Relaxed point defects in ZnIn2SnO6 (R3)

Each is one defect in a periodic cell, named by the atoms that it adds and removes. Nearby atoms may have rearranged, and its site needn't be the most stable one. Unless it was free, the lattice is the bulk crystal's, which may come from another functional.

O in place of one Zn atom (In12O37Sn6Zn5, charge +2), loosely relaxed in r2SCAN:
60
Lattice="-2.694 7.7768 -4.7818 -5.3879 6.2214 4.7818 5.3879 6.2214 4.7818" pbc="T T T"
Sn -2.71 7.793 -4.738
O -1.901 5.98 -1.431
O -2.092 8.965 -1.409
O 0.676 10.63 -1.388
O -4.617 10.718 -1.373
O -2.868 7.996 -0.91
Zn 0.005 12.415 -0.689
Zn -5.39 12.49 -0.617
Sn -2.722 4.739 0.036
Sn -2.663 13.963 0.042
Sn 0.095 9.277 0.117
Sn -5.385 9.423 0.105
O -0.805 1.688 0.938
O -0.896 4.557 0.939
O 1.925 9.158 0.943
O -0.795 10.93 0.882
O -6.129 11.084 0.948
O 1.982 6.343 0.972
O -3.744 12.541 1.015
O 1.611 12.517 0.963
O -0.846 13.788 1.012
O -6.307 13.86 1.041
O -3.466 6.255 1.092
O -0.968 7.911 1.079
O -3.672 9.224 1.102
In -5.277 15.551 1.666
In -0.064 15.62 1.658
In 0.033 6.247 1.799
In -2.698 10.893 1.831
In 2.716 10.911 1.775
In -0.094 3.197 2.387
In -2.697 7.768 2.422
In -0.011 12.348 2.414
In 2.727 7.783 2.509
In -5.362 12.46 2.541
In -2.685 17.102 2.548
O 0.808 4.816 3.41
O 3.796 6.19 3.411
O -4.608 7.593 3.439
O 3.515 9.554 3.411
O 1.089 10.87 3.392
O -1.865 12.265 3.419
O -4.608 14.225 3.418
O 1.21 14.247 3.374
O -1.461 15.47 3.384
O -1.579 6.217 3.46
O 0.837 7.584 3.462
O -1.899 9.499 3.465
O -4.28 10.894 3.48
Zn -5.383 9.323 4.086
Zn -0.003 9.306 4.169
Zn -2.642 13.969 4.162
Sn -2.696 10.871 4.854
O 1.599 9.474 5.734
O -1.003 14.082 5.71
O -0.634 7.861 5.797
O -3.773 9.375 5.826
O -0.919 10.668 5.818
In -0.014 12.416 6.575
O 0.79 11.038 8.268

O in place of one Zn atom (In12O37Sn6Zn5, charge -2), loosely relaxed in r2SCAN:
60
Lattice="-2.694 7.7768 -4.7818 -5.3879 6.2214 4.7818 5.3879 6.2214 4.7818" pbc="T T T"
Sn -2.712 7.769 -4.718
In -2.752 10.835 -2.358
O -1.801 8.858 -1.974
O -1.899 5.903 -1.428
O -4.638 10.726 -1.393
O 0.727 10.666 -1.354
O -1.817 9.723 -0.703
Zn -5.427 12.42 -0.651
Zn -0.027 12.394 -0.586
Sn -2.695 4.695 0.01
Sn -5.341 9.283 0.012
Sn -2.711 13.953 0.029
Sn 0.014 9.299 0.126
O -0.867 1.68 0.834
O -6.12 10.956 0.928
O -6.231 13.762 0.881
O -0.891 4.474 0.96
O 1.959 6.295 1.003
O 1.843 9.132 0.991
O -3.742 12.514 1.026
O 1.633 12.497 0.97
O -0.919 13.769 0.963
O -3.47 6.194 1.097
O -0.928 7.859 1.148
O -0.67 10.996 1.105
O -3.769 9.208 1.246
In -5.366 15.519 1.74
In 0.017 6.163 1.805
In -2.672 10.873 1.786
In 2.73 10.869 1.778
In -0.064 15.527 1.77
In -2.697 7.744 2.387
In 2.703 7.739 2.523
In -5.434 12.446 2.518
In -2.724 17.096 2.519
In 0.048 12.454 2.572
O 0.693 14.235 3.348
O 0.791 4.808 3.405
O 3.779 6.144 3.416
O -1.597 6.185 3.431
O -4.6 7.561 3.439
O -1.898 9.48 3.445
O 3.494 9.46 3.409
O 1.088 10.823 3.429
O -1.915 12.255 3.443
O -1.653 15.542 3.438
O 0.811 7.565 3.467
O -4.295 10.907 3.471
O -4.608 14.187 3.454
Zn -5.387 9.318 4.047
Zn 0 9.292 4.147
Zn -2.694 13.979 4.165
Sn -2.704 10.866 4.819
O -0.735 7.845 5.765
O -3.752 9.399 5.767
O 1.616 9.41 5.751
O -0.917 10.674 5.782
O -1.064 14.038 5.753
In -0.016 12.412 6.589
O 0.755 11.033 8.229

O in place of one Zn atom (In12O37Sn6Zn5, charge +1, atomic moments summing to 0.9 μB), loosely relaxed in r2SCAN:
60
Lattice="-2.694 7.7768 -4.7818 -5.3879 6.2214 4.7818 5.3879 6.2214 4.7818" pbc="T T T"
Sn -2.708 7.786 -4.739
O -1.88 5.94 -1.44
O 0.666 10.626 -1.396
O -4.632 10.735 -1.389
O -2.065 9.066 -1.346
O -2.838 7.994 -0.962
Zn 0.007 12.413 -0.68
Zn -5.403 12.481 -0.649
Sn -2.71 4.736 0.022
Sn -2.667 13.968 0.041
Sn 0.068 9.275 0.105
Sn -5.357 9.415 0.089
O -0.797 1.676 0.94
O 1.902 9.154 0.937
O -0.781 10.941 0.898
O -6.128 11.06 0.941
O -0.896 4.541 0.951
O 1.98 6.335 0.979
O -3.735 12.547 1.024
O 1.615 12.505 0.953
O -0.849 13.798 1.015
O -6.301 13.852 1.014
O -3.463 6.246 1.092
O -0.962 7.907 1.095
O -3.685 9.246 1.148
In -5.303 15.54 1.673
In -0.051 15.627 1.675
In 0.027 6.236 1.803
In -2.686 10.905 1.837
In 2.727 10.895 1.778
In -0.093 3.181 2.403
In -2.7 7.775 2.41
In 0.014 12.38 2.429
In 2.724 7.775 2.511
In -5.376 12.453 2.52
In -2.688 17.095 2.54
O 0.81 4.813 3.418
O 3.793 6.185 3.414
O -4.61 7.59 3.436
O 3.501 9.514 3.418
O 1.087 10.871 3.393
O -1.854 12.273 3.425
O -4.617 14.217 3.418
O 1.176 14.279 3.389
O -1.471 15.47 3.382
O -1.576 6.223 3.455
O 0.835 7.581 3.464
O -1.892 9.503 3.47
O -4.276 10.907 3.491
Zn -5.387 9.33 4.072
Zn 0.004 9.306 4.161
Zn -2.643 13.976 4.169
Sn -2.692 10.87 4.853
O 1.598 9.468 5.723
O -1.002 14.081 5.705
O -0.653 7.861 5.798
O -3.773 9.38 5.821
O -0.919 10.673 5.82
In -0.012 12.42 6.577
O 0.775 11.033 8.255

O in place of one Zn atom (In12O37Sn6Zn5, charge -1, atomic moments summing to 0.9 μB), loosely relaxed in r2SCAN:
60
Lattice="-2.694 7.7768 -4.7818 -5.3879 6.2214 4.7818 5.3879 6.2214 4.7818" pbc="T T T"
O -1.888 8.803 -1.84
O -1.891 5.907 -1.444
O 0.681 10.637 -1.358
O -4.64 10.735 -1.397
O -1.865 9.632 -0.754
Zn -5.42 12.428 -0.622
Zn -0.021 12.403 -0.593
Sn -2.712 4.704 0.007
Sn -5.341 9.29 0.012
Sn -2.699 13.949 0.02
Sn 2.674 13.997 0.042
Sn 0.079 9.305 0.166
O -0.842 1.687 0.86
O -0.892 4.528 0.928
O -6.096 10.96 0.936
O -6.248 13.792 0.919
O -0.905 13.758 0.94
O 1.957 6.295 0.991
O 1.891 9.13 0.994
O -3.736 12.526 1.042
O 1.631 12.493 0.951
O -3.466 6.209 1.1
O -0.942 7.892 1.135
O -3.672 9.215 1.142
O -0.696 10.978 1.064
In -5.314 15.5 1.724
In 0.018 6.207 1.804
In -2.67 10.89 1.835
In 2.749 10.883 1.775
In -0.076 15.524 1.751
In -0.129 3.152 2.365
In -2.702 7.751 2.391
In 2.713 7.74 2.527
In -5.403 12.423 2.532
In -2.714 17.098 2.532
In 0.036 12.446 2.553
O 0.669 14.243 3.32
O 0.789 4.796 3.392
O 3.784 6.145 3.41
O -1.594 6.184 3.436
O -4.612 7.574 3.419
O 3.48 9.471 3.412
O 1.078 10.837 3.427
O -1.656 15.543 3.436
O 0.81 7.568 3.453
O -1.903 9.471 3.474
O -4.296 10.865 3.488
O -1.918 12.239 3.457
O -4.631 14.2 3.451
Zn -5.423 9.3 4.044
Zn 0.004 9.295 4.159
Zn -2.676 13.971 4.163
Sn -2.714 10.839 4.85
O 1.617 9.412 5.74
O -0.703 7.844 5.765
O -3.765 9.349 5.826
O -0.926 10.657 5.81
O -1.045 14.042 5.751
In -0.02 12.405 6.578
O 0.768 11.037 8.237

O in place of one Sn atom (In12O37Sn5Zn6, charge +2, atomic moments summing to 1.6 μB), loosely relaxed in r2SCAN:
60
Lattice="-2.694 7.7768 -4.7818 -5.3879 6.2214 4.7818 5.3879 6.2214 4.7818" pbc="T T T"
O -2.462 7.479 -4.337
In -2.715 10.886 -2.222
O -1.591 9.312 -1.372
O -4.632 10.684 -1.373
O -1.881 6.03 -1.339
O 0.778 10.748 -1.318
Zn -5.39 12.396 -0.676
Zn -0.036 3.118 -0.576
Zn -2.688 7.752 -0.632
Zn -0.099 12.409 -0.627
Sn 0.005 9.346 0.044
Sn -2.717 4.673 0.053
Sn -2.718 14.016 0.059
O -0.83 1.865 0.881
O -3.547 9.157 0.939
O 1.836 9.186 0.935
O -0.909 4.453 0.994
O -3.428 6.346 0.956
O 1.941 6.318 0.973
O -1.014 7.847 0.952
O -6.098 10.98 0.984
O -0.693 11.046 0.984
O -3.832 12.542 0.971
O 2.056 12.805 1.009
O -6.556 13.724 1.001
O -0.859 13.775 0.957
In 0.001 6.195 1.797
In -2.7 10.906 1.76
In 2.764 10.875 1.81
In -0.043 15.544 1.766
In -5.42 15.576 1.814
In -2.595 7.802 2.46
In 2.65 7.829 2.468
In -2.702 17.099 2.517
In -5.348 12.371 2.598
In -0.09 12.463 2.621
O -4.606 7.791 3.235
O 3.626 6.074 3.253
O 1.13 10.912 3.338
O 0.755 4.852 3.442
O -1.612 6.211 3.438
O 0.761 7.601 3.419
O 3.485 9.517 3.424
O -1.839 9.552 3.392
O -4.271 10.801 3.436
O -2.003 12.285 3.406
O -4.617 14.199 3.367
O 0.828 14.189 3.365
O -1.594 15.505 3.415
Zn 0.019 9.346 4.148
Zn -2.72 14.009 4.161
Sn -2.687 10.866 4.826
Sn -0.001 15.524 4.818
O 1.584 9.391 5.692
O -0.797 7.867 5.78
O -3.765 9.402 5.773
O -0.894 10.723 5.763
O -1.023 14.049 5.795
In 0.047 12.403 6.667
O 0.914 11.041 8.08

O in place of one Sn atom (In12O37Sn5Zn6, charge -2), loosely relaxed in r2SCAN:
60
Lattice="-2.694 7.7768 -4.7818 -5.3879 6.2214 4.7818 5.3879 6.2214 4.7818" pbc="T T T"
O -2.606 7.587 -3.735
In -2.757 10.934 -2.276
O -1.588 9.33 -1.393
O 0.77 10.726 -1.374
O -1.898 6.052 -1.337
O -4.655 10.724 -1.329
Zn -2.694 7.777 -0.678
Zn -5.506 12.453 -0.665
Zn 0.041 12.498 -0.746
Zn -0.035 2.919 -0.586
Sn 0.007 9.368 -0.008
Sn -2.714 13.994 0.033
Sn -2.727 4.694 0.071
O -3.49 6.345 0.947
O 1.887 6.357 0.862
O -3.505 9.2 0.854
O 1.808 9.186 0.944
O -0.8 1.947 0.988
O -0.932 4.61 1.003
O -1.031 7.91 0.959
O -6.084 10.911 1.035
O -0.684 11.048 0.954
O -3.776 12.541 1.005
O 1.916 12.61 0.981
O -6.404 13.59 1.033
O -0.892 13.806 0.971
In -5.515 15.482 1.723
In 0.041 15.559 1.709
In -0.003 6.268 1.786
In -2.675 10.894 1.759
In 2.767 10.854 1.811
In -2.675 7.805 2.441
In -2.718 17.046 2.435
In 2.684 7.799 2.459
In -0.01 12.467 2.525
In -5.351 12.352 2.6
O 3.622 6.216 3.301
O -4.485 7.718 3.328
O 1.121 10.898 3.349
O 0.784 4.862 3.419
O -1.615 6.217 3.447
O 0.741 7.617 3.402
O 3.478 9.545 3.421
O -1.828 9.555 3.373
O -4.252 10.795 3.432
O -1.937 12.274 3.369
O -4.602 14.188 3.381
O 0.833 14.19 3.358
O -1.585 15.471 3.371
Zn 0.019 9.375 4.13
Zn -2.695 13.987 4.132
Sn -2.663 10.888 4.825
Sn 0.004 15.51 4.802
O 1.589 9.345 5.62
O -0.866 10.738 5.728
O -1.031 14.046 5.748
O -0.846 7.824 5.761
O -3.713 9.446 5.807
In 0.01 12.434 6.954
O 0.877 10.882 8.044

O in place of one Sn atom (In12O37Sn5Zn6, charge -4), loosely relaxed in r2SCAN:
60
Lattice="-2.694 7.7768 -4.7818 -5.3879 6.2214 4.7818 5.3879 6.2214 4.7818" pbc="T T T"
In -2.743 10.949 -2.238
O 0.745 10.703 -1.474
O -1.58 9.329 -1.391
O -4.653 10.754 -1.329
O -1.808 6.082 -1.241
Zn 0.089 12.536 -0.851
Zn -2.701 7.784 -0.765
Zn -0.023 2.937 -0.566
Zn -5.575 12.55 -0.536
Sn 0.025 9.391 0
Sn -2.706 14.009 0.033
Sn -2.702 4.708 0.074
O -3.531 9.133 0.829
O 1.148 12.172 0.79
O 1.92 6.378 0.899
O -0.71 1.93 1.011
O -0.923 4.604 1.04
O -3.488 6.335 0.972
O -1 7.911 0.983
O 1.835 9.268 0.976
O -6.044 10.916 1.041
O -0.867 10.876 1.009
O -3.624 12.497 1.001
O -5.977 13.724 1.022
O -0.955 13.885 1.018
O 2.407 12.976 1.104
In -5.489 15.547 1.689
In 0.122 15.541 1.678
In 0.027 6.273 1.773
In -2.759 10.81 1.799
In 2.778 11.025 1.792
In -2.643 7.773 2.425
In 2.684 7.9 2.445
In -2.682 17.048 2.424
In -0.088 12.431 2.478
In -5.306 12.474 2.54
O 3.634 6.322 3.292
O -4.474 7.77 3.286
O 0.801 14.172 3.347
O 0.843 4.89 3.408
O -1.56 6.213 3.412
O 0.761 7.646 3.387
O -1.861 9.528 3.435
O 3.51 9.603 3.412
O -4.271 10.854 3.444
O 1.132 10.935 3.4
O -1.944 12.274 3.409
O -1.579 15.5 3.382
O -4.52 14.221 3.48
Zn 0.028 9.384 4.137
Zn -2.655 14.008 4.171
Sn -2.659 10.918 4.837
Sn 0.001 15.532 4.775
O 1.645 9.342 5.622
O -0.779 7.894 5.719
O -0.863 10.771 5.746
O -1.035 14.064 5.724
O -3.722 9.518 5.817
In 0.011 12.466 6.942
O 0.895 10.901 8.005

O in place of one Sn atom (In12O37Sn5Zn6, charge +1, atomic moments summing to 0.9 μB), loosely relaxed in r2SCAN:
60
Lattice="-2.694 7.7768 -4.7818 -5.3879 6.2214 4.7818 5.3879 6.2214 4.7818" pbc="T T T"
O -2.478 7.486 -4.298
In -2.701 10.911 -2.211
O -1.592 9.317 -1.371
O -4.628 10.688 -1.371
O -1.88 6.032 -1.319
O 0.779 10.747 -1.331
Zn -5.386 12.397 -0.664
Zn -0.03 12.484 -0.681
Zn -0.016 3.055 -0.609
Zn -2.692 7.756 -0.63
Sn 0.002 9.362 0.042
Sn -2.715 14.015 0.05
Sn -2.721 4.672 0.063
O -0.783 1.859 0.927
O 1.894 6.332 0.915
O -3.536 9.168 0.907
O 1.821 9.176 0.946
O -0.912 4.457 1.003
O -3.466 6.326 0.968
O -1.036 7.865 0.961
O -6.094 10.968 0.996
O -0.691 11.07 0.962
O -3.828 12.545 0.973
O 2.049 12.781 1.049
O -6.544 13.714 1.024
O -0.874 13.788 0.972
In -0.013 6.211 1.791
In 2.769 10.849 1.815
In -2.693 10.899 1.752
In -0.023 15.543 1.75
In -5.445 15.561 1.798
In -2.645 7.791 2.469
In 2.668 7.778 2.478
In -2.713 17.088 2.484
In -5.35 12.363 2.607
In -0.081 12.462 2.604
O -4.586 7.765 3.246
O 3.666 6.142 3.281
O 1.132 10.913 3.332
O 0.777 4.87 3.438
O -1.613 6.203 3.438
O 0.747 7.612 3.415
O 3.476 9.511 3.434
O -1.846 9.552 3.381
O -4.265 10.797 3.431
O -1.998 12.282 3.39
O -4.622 14.203 3.366
O 0.831 14.192 3.358
O -1.596 15.506 3.4
Zn 0.016 9.36 4.128
Zn -2.719 14.01 4.159
Sn -2.679 10.877 4.833
Sn -0.005 15.517 4.817
O 1.593 9.375 5.691
O -0.866 10.72 5.734
O -1.047 14.047 5.749
O -0.817 7.856 5.772
O -3.754 9.419 5.787
In -0.003 12.425 6.762
O 0.92 10.995 8.1

O in place of one Sn atom (In12O37Sn5Zn6, charge -1, atomic moments summing to 0.9 μB), loosely relaxed in r2SCAN:
60
Lattice="-2.694 7.7768 -4.7818 -5.3879 6.2214 4.7818 5.3879 6.2214 4.7818" pbc="T T T"
O -2.418 7.619 -3.918
In -2.77 10.926 -2.285
O -1.917 6.076 -1.383
O -1.587 9.333 -1.387
O -4.658 10.7 -1.332
O 0.794 10.739 -1.324
Zn -0.04 12.486 -0.779
Zn -5.455 12.417 -0.686
Zn -0.039 2.909 -0.577
Zn -2.709 7.792 -0.629
Sn -0.012 9.375 0.032
Sn -2.723 13.987 0.049
Sn -2.725 4.7 0.064
O 2.254 12.721 0.788
O -3.495 6.344 0.941
O 1.873 6.352 0.883
O -3.526 9.175 0.856
O -0.831 1.97 0.978
O -0.938 4.63 0.992
O -1.057 7.911 0.974
O 1.797 9.177 0.96
O -6.082 10.924 1.026
O -0.705 11.062 0.973
O -3.794 12.537 1.02
O -6.341 13.635 0.991
O -0.882 13.782 0.967
In 0.024 15.553 1.692
In -0.017 6.274 1.805
In 2.788 10.812 1.83
In -2.707 10.87 1.762
In -5.456 15.542 1.794
In -2.703 17.052 2.44
In -2.69 7.798 2.474
In 2.674 7.768 2.487
In -5.334 12.337 2.64
In -0.114 12.464 2.596
O 3.623 6.178 3.314
O -4.515 7.692 3.327
O 1.128 10.931 3.294
O 0.836 14.167 3.325
O 0.746 4.85 3.427
O 0.735 7.61 3.418
O 3.462 9.532 3.428
O -1.834 9.559 3.375
O -4.271 10.76 3.447
O -2.013 12.279 3.388
O -4.624 14.196 3.396
O -1.589 15.463 3.368
O -1.628 6.213 3.469
Zn 0.02 9.377 4.131
Zn -2.721 14.004 4.179
Sn -2.686 10.882 4.836
Sn -0.008 15.504 4.795
O 1.574 9.36 5.605
O -0.868 10.729 5.716
O -1.055 14.045 5.742
O -0.822 7.824 5.784
O -3.714 9.439 5.824
In -0.009 12.429 6.922
O 0.91 10.891 8.036

O in place of one Sn atom (In12O37Sn5Zn6, charge -3, atomic moments summing to 0.9 μB), loosely relaxed in r2SCAN:
60
Lattice="-2.694 7.7768 -4.7818 -5.3879 6.2214 4.7818 5.3879 6.2214 4.7818" pbc="T T T"
In -2.75 10.943 -2.252
O -1.906 6.061 -1.369
O -1.584 9.333 -1.392
O 0.764 10.713 -1.409
O -4.662 10.757 -1.32
Zn -2.693 7.79 -0.733
Zn 0.061 12.489 -0.733
Zn -0.021 2.944 -0.576
Zn -5.548 12.541 -0.593
Sn 0.018 9.36 -0.017
Sn -2.694 13.989 0.033
Sn -2.716 4.698 0.069
O -3.516 9.168 0.842
O 1.902 6.369 0.881
O 1.538 12.434 0.922
O -0.765 1.942 1.005
O -0.914 4.608 0.985
O -3.493 6.326 0.966
O -1.031 7.9 0.952
O 1.812 9.216 0.972
O -6.108 10.916 1.033
O -0.716 10.983 0.975
O -3.624 12.485 0.999
O 2.362 13.603 0.989
O -6.021 13.677 0.999
O -0.89 13.823 0.985
In -5.491 15.504 1.687
In 0.07 15.554 1.712
In 0.014 6.269 1.779
In -2.671 10.836 1.778
In 2.755 10.9 1.821
In -2.67 7.776 2.434
In -2.701 17.042 2.439
In 2.686 7.827 2.464
In -5.314 12.431 2.522
In -0.049 12.444 2.542
O 3.605 6.225 3.281
O -4.499 7.748 3.292
O 0.819 4.873 3.403
O -1.566 6.215 3.406
O 0.756 7.629 3.398
O -1.85 9.534 3.397
O 3.486 9.557 3.426
O -4.264 10.837 3.424
O 1.114 10.895 3.388
O -1.933 12.266 3.405
O -4.54 14.201 3.447
O 0.815 14.182 3.366
O -1.577 15.477 3.378
Zn 0.01 9.362 4.158
Zn -2.667 13.992 4.169
Sn -2.672 10.902 4.835
Sn 0.002 15.531 4.797
O 1.623 9.351 5.643
O -0.779 7.861 5.735
O -0.866 10.743 5.73
O -1.034 14.058 5.742
O -3.719 9.475 5.806
In -0.003 12.435 6.957
O 0.85 10.887 8.069

O in place of one In atom (In11O37Sn6Zn6, charge +1, atomic moments summing to 1.8 μB), loosely relaxed in r2SCAN:
60
Lattice="-2.694 7.7768 -4.7818 -5.3879 6.2214 4.7818 5.3879 6.2214 4.7818" pbc="T T T"
In -2.703 10.785 -2.234
O -1.866 6.05 -1.378
O -4.63 10.694 -1.378
O -1.731 9.311 -1.181
O 0.803 10.822 -1.22
Zn -5.392 12.379 -0.755
Zn -0.064 3.109 -0.747
Zn -2.718 7.738 -0.567
Zn -0.056 12.451 -0.599
Sn 0.002 9.326 -0.079
Sn -2.652 4.653 0.02
Sn -2.71 13.95 0.02
Sn -5.396 9.358 0.054
O -0.822 4.415 0.948
O -0.885 13.781 0.94
O -0.821 1.683 0.959
O 1.969 6.185 1.035
O -3.399 6.315 0.96
O -1.04 7.857 1.01
O 1.806 9.151 0.979
O -0.708 10.979 1.002
O -6.102 11.096 0.977
O -3.776 12.519 1.002
O -6.223 14.392 0.982
O -3.641 9.158 1.062
O 1.725 12.619 1.064
O -5.724 15.602 1.415
In -2.646 10.868 1.732
In 2.704 10.895 1.738
In -0.012 6.193 1.75
In -0.074 15.537 1.791
In -2.664 7.785 2.534
In 2.664 7.778 2.455
In 0.028 12.434 2.505
In -2.819 17.097 2.55
In -5.296 12.464 2.589
O 0.763 4.804 3.388
O -1.622 6.169 3.436
O 3.751 6.211 3.374
O -4.649 7.621 3.359
O 0.775 7.567 3.404
O -1.823 9.517 3.438
O 3.487 9.524 3.369
O 1.116 10.847 3.433
O -1.9 12.282 3.393
O 0.779 14.188 3.446
O -1.601 15.585 3.429
O -4.237 10.805 3.507
O -4.505 14.097 3.535
Zn -2.65 14.02 4.146
Zn 0.073 9.299 4.189
Sn 5.264 6.298 4.747
Sn -2.588 10.906 4.768
O -0.549 7.962 5.643
O -3.689 8.962 5.694
O -1.082 14.082 5.728
O 1.634 9.454 5.78
O -0.85 10.714 5.77
In 0.029 12.466 6.521
O 0.809 11.132 8.271

O in place of one In atom (In11O37Sn6Zn6, charge -1), loosely relaxed in r2SCAN:
60
Lattice="-2.694 7.7768 -4.7818 -5.3879 6.2214 4.7818 5.3879 6.2214 4.7818" pbc="T T T"
O -0.866 8.971 -2.866
O -1.616 9.147 -1.496
O -1.881 6.025 -1.356
O -4.513 10.658 -1.392
O 0.776 10.804 -1.238
Zn -5.349 12.345 -0.81
Zn -2.756 7.661 -0.56
Zn -0.075 12.453 -0.639
Sn -5.369 9.348 0.032
Sn 0.106 9.311 -0.047
Sn -2.741 14.025 0.038
O -0.816 1.651 0.948
O -1.062 7.891 0.935
O -3.55 9.134 0.936
O -0.764 10.925 0.934
O -6.093 11.062 0.934
O -3.791 12.526 0.942
O -0.931 4.551 0.994
O -3.432 6.313 0.984
O 2.009 6.313 1.006
O 1.864 9.188 1.01
O 1.659 12.548 1.039
O -0.891 13.777 0.956
O -6.494 13.946 1.334
In 0.031 6.251 1.744
In -2.687 10.897 1.744
In 2.75 10.911 1.777
In -0.045 15.529 1.789
In 0.067 3.128 2.366
In -2.67 7.796 2.536
In 2.706 7.797 2.496
In 0.009 12.392 2.483
In -2.861 17.008 2.459
In -5.303 12.503 2.553
O -4.247 10.872 3.315
O 0.754 4.846 3.42
O -1.628 6.187 3.403
O 3.772 6.194 3.395
O -4.606 7.572 3.416
O 0.789 7.586 3.359
O -1.864 9.542 3.378
O 3.556 9.517 3.416
O 1.119 10.837 3.423
O -1.883 12.255 3.407
O 0.788 14.149 3.429
O -1.575 15.56 3.435
O -4.47 14.065 3.606
Zn -5.326 9.361 4.127
Zn -0.009 9.286 4.181
Zn -2.611 13.965 4.181
Sn 5.295 6.235 4.786
Sn -2.684 10.865 4.812
Sn 2.695 10.861 4.814
O -3.902 9.56 5.628
O -0.651 7.926 5.662
O 1.664 9.446 5.824
O -0.871 10.723 5.75
O -1.013 14.096 5.775
In 0.017 12.418 6.563
O 0.803 11.056 8.264

O in place of one In atom (In11O37Sn6Zn6, charge -3), loosely relaxed in r2SCAN:
60
Lattice="-2.694 7.7768 -4.7818 -5.3879 6.2214 4.7818 5.3879 6.2214 4.7818" pbc="T T T"
In -2.631 10.784 -2.227
O -1.874 6.019 -1.347
O -4.595 10.697 -1.331
O -1.714 9.273 -1.16
O 0.924 10.827 -1.047
Zn -5.458 12.422 -0.654
Zn -2.703 7.713 -0.55
Zn -0.022 12.461 -0.578
Sn 0.012 9.312 -0.062
Sn -2.637 4.635 0.041
Sn -8.035 14.003 0.047
Sn -2.733 14.015 0.059
O -6.264 13.646 0.839
O -0.76 1.622 1.019
O -0.818 4.424 0.974
O -3.398 6.287 0.979
O 2 6.265 0.995
O -1.023 7.828 1.025
O -6.121 10.91 1.03
O -0.738 10.965 1.01
O -3.733 12.507 0.979
O -0.889 13.802 0.997
O -3.636 9.118 1.069
O 1.802 9.133 1.055
O 1.669 12.596 1.097
O 1.899 3.478 1.555
In -2.693 10.877 1.74
In 0.043 6.179 1.781
In 2.692 10.894 1.751
In -0.012 15.536 1.81
In -5.379 12.628 2.448
In 2.717 7.751 2.495
In 0.008 12.403 2.515
In -2.873 16.98 2.453
In -2.658 7.773 2.586
O -4.652 7.527 3.298
O -1.795 9.569 3.31
O -1.583 6.152 3.378
O 0.821 7.56 3.391
O 3.53 9.49 3.415
O 1.143 10.85 3.443
O -4.277 10.952 3.392
O -1.886 12.26 3.419
O -1.586 15.516 3.428
O 0.774 4.842 3.492
O 3.796 6.202 3.458
O 0.794 14.15 3.466
O -4.49 14.121 3.56
Zn -5.377 9.352 4.034
Zn 0.037 9.278 4.157
Zn -2.664 13.946 4.195
Sn -2.678 10.825 4.775
Sn -0.006 15.525 4.837
O -3.689 8.876 5.078
O -0.651 7.929 5.649
O -0.858 10.694 5.688
O -1.05 14.017 5.749
O 1.697 9.419 5.78
In 0.023 12.363 6.559
O 0.74 10.98 8.137

O in place of one In atom (In11O37Sn6Zn6, charge -5), loosely relaxed in r2SCAN:
60
Lattice="-2.694 7.7768 -4.7818 -5.3879 6.2214 4.7818 5.3879 6.2214 4.7818" pbc="T T T"
In -2.671 10.926 -2.289
O -1.829 6.037 -1.367
O -1.583 9.338 -1.398
O -4.646 10.895 -1.429
O 0.771 10.761 -1.324
Zn 0.026 3.156 -0.646
Zn -2.712 7.835 -0.51
Zn -0.033 12.438 -0.492
Sn -2.733 4.745 0.024
Sn 0.018 9.346 -0.006
Sn -5.389 9.453 -0.037
Sn 2.635 14.039 0.084
Sn -2.646 13.897 0.199
O -0.745 4.459 0.881
O -1.054 7.931 0.879
O 1.87 9.117 0.866
O -3.628 9.156 0.862
O -0.744 1.724 1.02
O -6.13 10.977 1.043
O -0.724 10.965 1.017
O 1.784 6.339 1.063
O 1.646 12.544 1.11
O -6.339 13.833 1.061
O -0.877 13.799 1.118
O -3.564 12.396 1.203
In -5.366 15.541 1.693
In -0.043 15.647 1.69
O -2.814 5.712 1.794
In 2.72 10.842 1.775
In -0.377 6.306 1.943
In -2.609 10.608 1.933
In 2.732 7.7 2.469
In -5.312 12.417 2.459
In 0.116 12.469 2.778
O 1.127 10.592 3.174
O 0.783 14.492 3.225
O -4.552 14.219 3.345
O 3.5 9.491 3.438
O -1.629 15.689 3.414
O 0.794 4.812 3.51
O 0.844 7.523 3.469
O -4.693 7.625 3.532
O -4.208 10.876 3.471
Zn -2.731 4.905 3.638
O -1.857 12.405 3.554
O 3.644 6.248 3.668
O -1.779 9.687 3.654
O -1.498 6.348 3.797
Zn 0.023 9.186 4.055
Zn -2.678 14.103 4.113
O 1.262 12.586 4.635
Sn -2.624 11.027 4.96
O 1.545 9.426 5.661
O -0.984 14.17 5.793
O -0.668 7.889 5.885
O -3.648 9.476 5.853
O -0.883 11.024 6.024
In 0.502 12.719 6.56
In -0.063 9.48 7.249
O 0.705 11.08 8.342
